Relaxed structures: amorphous B0.5Hf0.5O1.27N0.32 on GaN

The learned potential PET-MAD made the insulator by melting and quenching. DFT then relaxed each cell, the stacks only partly.

A periodic stack with two interfaces, and hydrogen caps where the channel is cut (B23Ga120H18Hf23N137O64), relaxed in r2SCAN:
385
Lattice="9.5674 5.5237 0 -9.5674 5.5237 0 0 0 45.8614" pbc="T T T"
Ga -1.608 2.785 0.008
Ga -3.242 5.54 0.05
Ga -4.792 2.775 0.1
Ga -6.32 5.548 0.061
Ga 3.143 5.547 0.076
Ga 6.409 5.51 0.272
N 0.006 1.864 0.541
N 0.045 7.364 0.533
N -1.61 4.631 0.6
N 4.781 4.623 0.624
N -3.167 7.39 0.615
N -1.521 10.162 0.591
N -3.172 1.834 0.685
N 3.208 1.869 0.672
N -7.918 4.617 0.73
N -4.757 4.587 0.721
N 1.57 4.618 0.685
N 3.196 7.385 0.678
Ga 0.007 1.839 2.544
Ga 0.017 7.361 2.524
Ga 3.187 1.844 2.596
Ga -3.186 1.853 2.643
Ga -7.965 4.598 2.612
Ga -4.785 4.605 2.638
Ga -1.592 4.615 2.575
Ga 1.581 4.604 2.6
Ga 4.768 4.597 2.616
Ga -3.184 7.371 2.573
Ga 3.178 7.375 2.602
Ga -1.561 10.123 2.591
N 0 0 3.237
N -4.784 2.762 3.237
N -1.595 2.762 3.237
N 1.595 2.762 3.237
N 4.784 2.762 3.237
N -6.378 5.524 3.237
N -3.189 5.524 3.237
N 0 5.524 3.237
N 3.189 5.524 3.237
N 6.378 5.524 3.237
N -1.595 8.286 3.237
N 1.595 8.286 3.237
Ga 0 0 5.194
Ga -4.784 2.762 5.194
Ga -1.595 2.762 5.194
Ga 1.595 2.762 5.194
Ga 4.784 2.762 5.194
Ga -6.378 5.524 5.194
Ga -3.189 5.524 5.194
Ga 0 5.524 5.194
Ga 3.189 5.524 5.194
Ga 6.378 5.524 5.194
Ga -1.595 8.286 5.194
Ga 1.595 8.286 5.194
N -3.189 1.841 5.835
N 0 1.841 5.835
N 3.189 1.841 5.835
N -7.973 4.603 5.835
N -4.784 4.603 5.835
N -1.595 4.603 5.835
N 1.595 4.603 5.835
N 4.784 4.603 5.835
N 7.973 4.603 5.835
N -3.189 7.365 5.835
N 0 7.365 5.835
N 3.189 7.365 5.835
Ga -3.189 1.841 7.792
Ga 0 1.841 7.792
Ga 3.189 1.841 7.792
Ga -7.973 4.603 7.792
Ga -4.784 4.603 7.792
Ga -1.595 4.603 7.792
Ga 1.595 4.603 7.792
Ga 4.784 4.603 7.792
Ga 7.973 4.603 7.792
Ga -3.189 7.365 7.792
Ga 0 7.365 7.792
Ga 3.189 7.365 7.792
N 0 0 8.432
N -4.784 2.762 8.432
N -1.595 2.762 8.432
N 1.595 2.762 8.432
N 4.784 2.762 8.432
N -6.378 5.524 8.432
N -3.189 5.524 8.432
N 0 5.524 8.432
N 3.189 5.524 8.432
N 6.378 5.524 8.432
N -1.595 8.286 8.432
N 1.595 8.286 8.432
Ga 0 0 10.389
Ga -4.784 2.762 10.389
Ga -1.595 2.762 10.389
Ga 1.595 2.762 10.389
Ga 4.784 2.762 10.389
Ga -6.378 5.524 10.389
Ga -3.189 5.524 10.389
Ga 0 5.524 10.389
Ga 3.189 5.524 10.389
Ga 6.378 5.524 10.389
Ga -1.595 8.286 10.389
Ga 1.595 8.286 10.389
N -3.189 1.841 11.029
N 0 1.841 11.029
N 3.189 1.841 11.029
N -7.973 4.603 11.029
N -4.784 4.603 11.029
N -1.595 4.603 11.029
N 1.595 4.603 11.029
N 4.784 4.603 11.029
N 7.973 4.603 11.029
N -3.189 7.365 11.029
N 0 7.365 11.029
N 3.189 7.365 11.029
H -3.189 1.841 12.049
H 0 1.841 12.049
H 3.189 1.841 12.049
H -7.973 4.603 12.049
H -1.595 4.603 12.049
H 4.784 4.603 12.049
H -3.189 7.365 12.049
H 0 7.365 12.049
H 3.189 7.365 12.049
H -3.189 1.841 16.009
H 0 1.841 16.009
H 3.189 1.841 16.009
H -7.973 4.603 16.009
H -1.595 4.603 16.009
H 4.784 4.603 16.009
H -3.189 7.365 16.009
H 0 7.365 16.009
H 3.189 7.365 16.009
N -3.189 1.841 17.029
N 0 1.841 17.029
N 3.189 1.841 17.029
N -7.973 4.603 17.029
N -4.784 4.603 17.029
N -1.595 4.603 17.029
N 1.595 4.603 17.029
N 4.784 4.603 17.029
N 7.973 4.603 17.029
N -3.189 7.365 17.029
N 0 7.365 17.029
N 3.189 7.365 17.029
Ga 0 0 17.669
Ga -4.784 2.762 17.669
Ga -1.595 2.762 17.669
Ga 1.595 2.762 17.669
Ga 4.784 2.762 17.669
Ga -6.378 5.524 17.669
Ga -3.189 5.524 17.669
Ga 0 5.524 17.669
Ga 3.189 5.524 17.669
Ga 6.378 5.524 17.669
Ga -1.595 8.286 17.669
Ga 1.595 8.286 17.669
N 0 0 19.626
N -4.784 2.762 19.626
N -1.595 2.762 19.626
N 1.595 2.762 19.626
N 4.784 2.762 19.626
N -6.378 5.524 19.626
N -3.189 5.524 19.626
N 0 5.524 19.626
N 3.189 5.524 19.626
N 6.378 5.524 19.626
N -1.595 8.286 19.626
N 1.595 8.286 19.626
Ga -3.189 1.841 20.266
Ga 0 1.841 20.266
Ga 3.189 1.841 20.266
Ga -7.973 4.603 20.266
Ga -4.784 4.603 20.266
Ga -1.595 4.603 20.266
Ga 1.595 4.603 20.266
Ga 4.784 4.603 20.266
Ga 7.973 4.603 20.266
Ga -3.189 7.365 20.266
Ga 0 7.365 20.266
Ga 3.189 7.365 20.266
N -3.189 1.841 22.223
N 0 1.841 22.223
N 3.189 1.841 22.223
N -7.973 4.603 22.223
N -4.784 4.603 22.223
N -1.595 4.603 22.223
N 1.595 4.603 22.223
N 4.784 4.603 22.223
N 7.973 4.603 22.223
N -3.189 7.365 22.223
N 0 7.365 22.223
N 3.189 7.365 22.223
Ga 0 0 22.863
Ga -4.784 2.762 22.863
Ga -1.595 2.762 22.863
Ga 1.595 2.762 22.863
Ga 4.784 2.762 22.863
Ga -6.378 5.524 22.863
Ga -3.189 5.524 22.863
Ga 0 5.524 22.863
Ga 3.189 5.524 22.863
Ga 6.378 5.524 22.863
Ga -1.595 8.286 22.863
Ga 1.595 8.286 22.863
N 0 0 24.82
N -4.784 2.762 24.82
N -1.595 2.762 24.82
N 1.595 2.762 24.82
N 4.784 2.762 24.82
N -6.378 5.524 24.82
N -3.189 5.524 24.82
N 0 5.524 24.82
N 3.189 5.524 24.82
N 6.378 5.524 24.82
N -1.595 8.286 24.82
N 1.595 8.286 24.82
Ga -4.794 4.608 25.442
Ga -1.598 4.608 25.445
Ga 6.38 7.362 25.425
Ga 0.009 1.833 25.506
Ga 3.18 1.845 25.463
Ga -7.982 4.617 25.502
Ga 1.6 4.607 25.468
Ga 4.78 4.592 25.466
Ga -3.2 7.364 25.486
Ga 0.006 7.369 25.463
Ga 3.187 7.357 25.465
Ga -1.592 10.111 25.486
N 3.119 1.853 27.371
N -4.846 4.591 27.36
N -1.6 4.604 27.377
N 1.604 4.633 27.411
N 4.779 4.571 27.403
N -3.236 7.336 27.438
N 3.195 7.34 27.424
N 6.385 7.345 27.355
N 0.032 7.368 27.406
N -0.011 1.814 27.529
N -1.624 10.043 27.454
N 1.528 10.163 27.472
Ga 4.772 8.288 27.942
Ga -1.613 2.763 27.969
Ga -3.249 5.498 28.049
Ga 0.004 5.53 27.992
Ga 6.355 5.495 27.981
Ga 4.715 2.737 28.106
Ga 1.603 2.801 28.117
Ga 3.215 5.504 28.092
Ga -6.418 5.55 28.067
Ga -1.604 8.178 28.093
Ga 1.613 8.304 28.057
Ga 9.471 5.472 28.197
O -4.276 2.708 29.781
O 6.399 5.664 29.846
O -1.543 7.574 29.845
O 1.929 8.563 29.8
N 4.364 2.529 29.93
O -1.874 2.982 29.923
O 1.499 3.362 29.895
N -3.312 4.979 29.854
O 3.588 5.418 29.919
O -0.229 5.53 29.881
O -6.19 5.757 29.858
B -3.18 3.574 29.956
O 8.863 5.387 30.041
B -1.212 6.398 30.401
B -5.338 6.675 30.378
B 7.582 5.628 30.591
Hf -0.213 3.72 31.136
Hf 3.242 3.732 31.087
B -3.298 5.736 31.116
B 2.029 8.458 31.13
Hf 4.886 6.657 31.216
O 0.495 1.832 31.63
N -1.928 5.897 31.621
N -4.491 6.33 31.552
O 2.904 7.432 31.638
N 7.48 5.839 31.98
N 1.239 9.182 32.058
Hf 0.065 10.975 32.273
O -3.942 2.416 32.443
O 1.492 4.199 32.406
O 4.023 5.269 32.525
O 0.044 6.423 32.735
B -1.315 6.381 32.847
B -4.893 6.955 32.78
N 3.994 2.685 32.89
O -1.04 3.352 32.935
Hf 2.012 6.205 33.039
B 0.915 8.735 33.377
Hf -2.364 1.739 33.453
O -7.734 6.168 33.472
Hf 0.822 2.464 33.644
O -0.272 9.282 33.834
O -4.746 6.114 33.917
O -0.531 1.002 33.96
O -2.005 6.78 33.981
O 1.662 7.874 34.185
Hf 4.135 4.106 34.425
O 2.797 5.66 34.801
O 6.24 6.14 34.818
O 2.432 2.821 35.103
Hf -6.516 6.236 35.052
N 6.031 3.751 35.289
B 6.783 5.023 35.435
Hf -3.322 5.778 35.415
Hf -1.409 8.431 35.388
O 0.122 3.096 35.583
N -2.096 4.115 35.731
B -0.662 4.33 35.751
N 0.045 5.55 35.795
O -6.894 4.525 36.04
N -4.448 4.061 36.134
B 1.362 2.641 36.245
N 8.034 4.943 36.151
Hf 1.484 6.744 36.171
O 1.388 1.19 36.328
B -3.174 3.396 36.421
O -5.038 6.748 36.392
B -5.787 3.759 36.495
O 0.284 8.445 36.485
O -2.489 7.175 36.629
O 3.884 4.057 36.878
Hf 0.486 10.488 36.935
Hf -4.148 8.289 37.248
O -2.996 2.332 37.273
O 3.395 8.215 37.28
N 1.631 3.391 37.523
B 2.671 4.436 37.452
N 2.41 5.768 37.856
O 6.691 4.177 38.224
Hf 7.046 6.195 38.198
O -0.543 0.608 38.342
B 0.62 3.492 38.45
O 1.147 9.952 38.718
Hf 3.411 7.116 38.908
O 5.133 6.119 39.218
N -0.332 3.555 39.315
O -3.732 7.88 39.271
B -2.706 8.782 39.254
O 1.851 7.684 39.978
O -1.544 8.862 39.968
Hf -0.103 10.573 40.036
O 7.453 5.972 40.283
B -0.721 3.53 40.645
O 0.848 0.969 41.035
B 1.184 7.685 41.121
O -1.91 3.795 41.243
Hf 5.62 5.796 41.227
B 1.252 2.18 41.382
O 4.32 7.41 41.355
O 0.383 8.772 41.494
O 2.512 2.656 41.572
O 0.334 3.277 41.635
O 6.188 3.774 41.741
O 3.792 4.784 41.93
O -1.758 6.483 41.92
O 1.454 6.638 42.041
Hf -1.564 8.355 42.081
Hf 4.506 2.738 42.183
O -4.771 6.261 42.159
Hf 1.854 4.518 42.715
Hf -1.896 4.834 42.913
O 6.433 6.434 43.02
Hf 3.195 7.404 43.001
B -4.922 5.705 43.383
B -3.279 2.053 43.688
B -7.465 4.775 43.895
O -0.178 5.083 43.918
O 4.813 2.85 44.043
O -3.599 5.407 44.026
N -6.159 5.464 44.03
O -1.523 8.533 44.004
N 2.16 8.837 43.968
O -2.213 2.887 44.057
O 1.897 3.2 44.087
O -8.642 5.479 44.093
O 2.808 5.808 44.147
O 4.997 7.949 44.116
Ga 1.649 8.358 45.749
Ga 1.643 2.793 45.818
Ga 4.781 2.765 45.83
Ga -9.421 5.525 45.762
Ga 0.02 5.5 45.759
Ga -1.56 8.302 45.773

A periodic stack with two interfaces, and hydrogen caps where the channel is cut (B23Ga120H18Hf23N137O64), relaxed in r2SCAN:
385
Lattice="9.5674 5.5237 0 -9.5674 5.5237 0 0 0 46.3907" pbc="T T T"
Ga -1.505 2.759 0.012
Ga 3.136 5.476 0.041
Ga -0.02 11.026 0.043
Ga 6.385 5.548 0.088
Ga -4.815 8.266 0.091
Ga -6.424 5.47 0.157
N -1.629 4.622 0.563
N 4.784 4.626 0.635
N -0.054 7.339 0.644
N 3.134 7.346 0.567
N -1.624 10.097 0.601
N 0.016 1.796 0.737
N -3.155 1.861 0.654
N 1.555 4.516 0.663
N -4.82 4.554 0.662
N -6.392 7.325 0.699
N -3.216 7.337 0.653
N 1.54 10.061 0.685
Ga 0.007 1.838 2.629
Ga 3.18 1.841 2.625
Ga -3.181 1.852 2.602
Ga -4.783 4.597 2.609
Ga -1.598 4.611 2.556
Ga 1.582 4.585 2.598
Ga 4.782 4.61 2.606
Ga -3.186 7.359 2.59
Ga -0.003 7.365 2.575
Ga 3.172 7.371 2.552
Ga -1.593 10.12 2.59
Ga 1.58 10.109 2.606
N 0 0 3.237
N -4.784 2.762 3.237
N -1.595 2.762 3.237
N 1.595 2.762 3.237
N 4.784 2.762 3.237
N -6.378 5.524 3.237
N -3.189 5.524 3.237
N 0 5.524 3.237
N 3.189 5.524 3.237
N 6.378 5.524 3.237
N -1.595 8.286 3.237
N 1.595 8.286 3.237
Ga 0 0 5.194
Ga -4.784 2.762 5.194
Ga -1.595 2.762 5.194
Ga 1.595 2.762 5.194
Ga 4.784 2.762 5.194
Ga -6.378 5.524 5.194
Ga -3.189 5.524 5.194
Ga 0 5.524 5.194
Ga 3.189 5.524 5.194
Ga 6.378 5.524 5.194
Ga -1.595 8.286 5.194
Ga 1.595 8.286 5.194
N -3.189 1.841 5.835
N 0 1.841 5.835
N 3.189 1.841 5.835
N -7.973 4.603 5.835
N -4.784 4.603 5.835
N -1.595 4.603 5.835
N 1.595 4.603 5.835
N 4.784 4.603 5.835
N 7.973 4.603 5.835
N -3.189 7.365 5.835
N 0 7.365 5.835
N 3.189 7.365 5.835
Ga -3.189 1.841 7.792
Ga 0 1.841 7.792
Ga 3.189 1.841 7.792
Ga -7.973 4.603 7.792
Ga -4.784 4.603 7.792
Ga -1.595 4.603 7.792
Ga 1.595 4.603 7.792
Ga 4.784 4.603 7.792
Ga 7.973 4.603 7.792
Ga -3.189 7.365 7.792
Ga 0 7.365 7.792
Ga 3.189 7.365 7.792
N 0 0 8.432
N -4.784 2.762 8.432
N -1.595 2.762 8.432
N 1.595 2.762 8.432
N 4.784 2.762 8.432
N -6.378 5.524 8.432
N -3.189 5.524 8.432
N 0 5.524 8.432
N 3.189 5.524 8.432
N 6.378 5.524 8.432
N -1.595 8.286 8.432
N 1.595 8.286 8.432
Ga 0 0 10.389
Ga -4.784 2.762 10.389
Ga -1.595 2.762 10.389
Ga 1.595 2.762 10.389
Ga 4.784 2.762 10.389
Ga -6.378 5.524 10.389
Ga -3.189 5.524 10.389
Ga 0 5.524 10.389
Ga 3.189 5.524 10.389
Ga 6.378 5.524 10.389
Ga -1.595 8.286 10.389
Ga 1.595 8.286 10.389
N -3.189 1.841 11.029
N 0 1.841 11.029
N 3.189 1.841 11.029
N -7.973 4.603 11.029
N -4.784 4.603 11.029
N -1.595 4.603 11.029
N 1.595 4.603 11.029
N 4.784 4.603 11.029
N 7.973 4.603 11.029
N -3.189 7.365 11.029
N 0 7.365 11.029
N 3.189 7.365 11.029
H -3.189 1.841 12.049
H 0 1.841 12.049
H 3.189 1.841 12.049
H -7.973 4.603 12.049
H -1.595 4.603 12.049
H 4.784 4.603 12.049
H -3.189 7.365 12.049
H 0 7.365 12.049
H 3.189 7.365 12.049
H -3.189 1.841 16.009
H 0 1.841 16.009
H 3.189 1.841 16.009
H -7.973 4.603 16.009
H -1.595 4.603 16.009
H 4.784 4.603 16.009
H -3.189 7.365 16.009
H 0 7.365 16.009
H 3.189 7.365 16.009
N -3.189 1.841 17.029
N 0 1.841 17.029
N 3.189 1.841 17.029
N -7.973 4.603 17.029
N -4.784 4.603 17.029
N -1.595 4.603 17.029
N 1.595 4.603 17.029
N 4.784 4.603 17.029
N 7.973 4.603 17.029
N -3.189 7.365 17.029
N 0 7.365 17.029
N 3.189 7.365 17.029
Ga 0 0 17.669
Ga -4.784 2.762 17.669
Ga -1.595 2.762 17.669
Ga 1.595 2.762 17.669
Ga 4.784 2.762 17.669
Ga -6.378 5.524 17.669
Ga -3.189 5.524 17.669
Ga 0 5.524 17.669
Ga 3.189 5.524 17.669
Ga 6.378 5.524 17.669
Ga -1.595 8.286 17.669
Ga 1.595 8.286 17.669
N 0 0 19.626
N -4.784 2.762 19.626
N -1.595 2.762 19.626
N 1.595 2.762 19.626
N 4.784 2.762 19.626
N -6.378 5.524 19.626
N -3.189 5.524 19.626
N 0 5.524 19.626
N 3.189 5.524 19.626
N 6.378 5.524 19.626
N -1.595 8.286 19.626
N 1.595 8.286 19.626
Ga -3.189 1.841 20.266
Ga 0 1.841 20.266
Ga 3.189 1.841 20.266
Ga -7.973 4.603 20.266
Ga -4.784 4.603 20.266
Ga -1.595 4.603 20.266
Ga 1.595 4.603 20.266
Ga 4.784 4.603 20.266
Ga 7.973 4.603 20.266
Ga -3.189 7.365 20.266
Ga 0 7.365 20.266
Ga 3.189 7.365 20.266
N -3.189 1.841 22.223
N 0 1.841 22.223
N 3.189 1.841 22.223
N -7.973 4.603 22.223
N -4.784 4.603 22.223
N -1.595 4.603 22.223
N 1.595 4.603 22.223
N 4.784 4.603 22.223
N 7.973 4.603 22.223
N -3.189 7.365 22.223
N 0 7.365 22.223
N 3.189 7.365 22.223
Ga 0 0 22.863
Ga -4.784 2.762 22.863
Ga -1.595 2.762 22.863
Ga 1.595 2.762 22.863
Ga 4.784 2.762 22.863
Ga -6.378 5.524 22.863
Ga -3.189 5.524 22.863
Ga 0 5.524 22.863
Ga 3.189 5.524 22.863
Ga 6.378 5.524 22.863
Ga -1.595 8.286 22.863
Ga 1.595 8.286 22.863
N 0 0 24.82
N -4.784 2.762 24.82
N -1.595 2.762 24.82
N 1.595 2.762 24.82
N 4.784 2.762 24.82
N -6.378 5.524 24.82
N -3.189 5.524 24.82
N 0 5.524 24.82
N 3.189 5.524 24.82
N 6.378 5.524 24.82
N -1.595 8.286 24.82
N 1.595 8.286 24.82
Ga -3.19 1.857 25.449
Ga -1.582 4.601 25.439
Ga -6.366 7.365 25.437
Ga -1.589 10.121 25.449
Ga 0.008 1.854 25.48
Ga -4.785 4.596 25.457
Ga 1.593 4.626 25.464
Ga 4.779 4.604 25.47
Ga -3.187 7.384 25.485
Ga 0.002 7.367 25.496
Ga 3.188 7.371 25.481
Ga 1.6 10.119 25.459
N -3.172 1.901 27.383
N -7.941 4.603 27.404
N -4.762 4.606 27.415
N -1.566 4.609 27.362
N 4.808 4.622 27.407
N 1.586 4.692 27.396
N -6.317 7.364 27.35
N 3.197 7.405 27.413
N -1.558 10.139 27.377
N 0.061 1.898 27.469
N -3.156 7.408 27.468
N 0.01 7.384 27.472
Ga -3.16 5.544 27.911
Ga 6.405 5.562 27.936
Ga 0.036 0.021 27.993
Ga 1.719 2.841 27.994
Ga -6.356 5.556 27.985
Ga -1.574 2.77 28.073
Ga 4.792 2.8 28.117
Ga -0.008 5.541 28.09
Ga 3.218 5.525 28.114
Ga -1.561 8.335 28.132
Ga 1.616 8.298 28.096
Ga 4.79 8.277 28.074
O 2.509 3.412 29.536
O 6.857 5.888 29.673
O -2.937 5.204 29.784
O -9.367 5.482 29.812
O -6.27 5.524 29.848
O 3.567 6.002 29.809
O 4.779 2.859 29.949
O -4.69 2.831 29.978
N -1.631 3.147 30.024
B -1.692 4.601 29.997
O 1.59 8.304 30.003
O -1.367 8.535 29.979
N -0.458 5.373 30.059
B 3.517 3.103 30.438
B 0.623 4.752 30.915
B -0.628 2.606 30.988
Hf -4.701 4.766 31.011
Hf 8.029 4.831 31.043
Hf -7.914 4.983 31.143
Hf 6.375 7.261 31.146
Hf 3.031 7.225 31.198
N 0.575 3.332 31.356
O 1.414 5.767 31.368
Hf -0.051 7.492 31.378
O -1.107 1.466 31.578
B 1.741 2.525 31.822
N 3.137 2.944 31.833
O -6.308 3.936 31.854
O 0.07 9.511 31.965
O 1.596 1.17 32.136
O -3.456 3.513 32.221
N 6.56 5.412 32.279
N -4.008 6.254 32.307
O 4.629 6.767 32.299
O -1.674 7.215 32.396
B -2.581 6.23 32.642
O 1.631 7.617 32.808
B 5.354 5.734 32.933
O -2.057 5.087 33.203
Hf -5.258 7.476 33.266
B -2.995 4.073 33.419
B 1.984 8.311 33.949
O 4.867 5.264 34.103
O -4.05 8.547 34.323
O 3.24 8.386 34.443
O 0.957 8.965 34.602
N -3.376 3.702 34.714
B 5.685 4.328 34.727
O -5.864 6.186 34.759
Hf -5.207 3.939 35.661
N -0.056 4.592 35.712
O 6.549 4.739 35.674
B 1.037 9.62 35.781
Hf -1.798 3.734 36.104
B -5.658 6.625 36.06
O -0.102 10.119 36.337
O 3.483 2.341 36.448
B 0.219 5.686 36.361
O -7.391 4.307 36.559
O -5.019 5.744 36.873
O 0.471 6.766 37.034
O -4.665 2.824 37.154
O -2.737 8.045 37.245
Hf -1.876 9.725 37.194
O -2.612 4.936 37.252
O -1.805 2.232 37.495
B 3.666 2.917 37.692
O 2.977 4.069 37.899
B -1.272 1.158 38.163
Hf -3.324 6.466 38.213
O -0.017 0.846 38.433
Hf 1.253 10.26 38.411
B 3.101 5.291 38.494
O 7.198 5.792 38.469
O 4.254 5.974 38.519
Hf 5.7 7.347 38.563
O -5.148 7.849 38.669
O -0.447 9.085 38.675
Hf 0.229 7.22 39.022
O 1.931 5.727 39.157
N -1.528 6.367 39.335
O 1.93 8.55 39.351
O -7.13 5.744 39.63
O -2.844 3.233 39.875
O -4.053 5.884 40.044
O 4.673 7.955 40.339
Hf -5.791 6.859 40.428
B -3.865 3.235 40.778
Hf -2.1 5.247 40.87
N -0.351 3.992 41.045
Hf 1.686 4.759 41
Hf 2.742 7.751 41.033
O 2.744 3.04 41.071
O 0.776 6.939 41.294
O 3.189 5.907 41.613
B -0.364 2.872 41.737
O 6.609 5.663 41.739
O -3.805 3.99 41.91
B 5.871 4.621 41.918
N 5.303 3.498 42.263
O 2.952 9.137 42.342
O -0.557 9.453 42.253
N -1.894 6.543 42.395
N -0.283 1.772 42.524
N -5.467 6.574 42.519
O 1.567 4.285 42.984
Hf 8.322 5.537 42.984
Hf -0.238 7.663 43.072
Hf 3.32 3.006 43.163
Hf -5.256 4.649 43.294
Hf -3.429 7.336 43.387
B 0.059 1.987 44.056
B 1.606 5.059 44.108
B 5.784 7.15 44.332
N 1.622 2.09 44.433
N 0.172 0.282 44.533
N -4.548 2.68 44.47
B -7.964 6.15 44.487
O 6.539 6.071 44.47
O -1.866 8.215 44.504
O 1.042 8.237 44.492
O -3.793 5.623 44.567
O 0.465 5.649 44.563
O -0.905 2.771 44.68
O 4.637 2.758 44.683
O 2.873 5.038 44.651
O -6.844 5.345 44.686
Ga 1.497 8.263 46.24
Ga -3.27 5.505 46.344
Ga 1.586 2.665 46.37
Ga 0.012 5.516 46.381
Ga -1.634 8.24 46.351
Ga 4.768 8.257 46.384
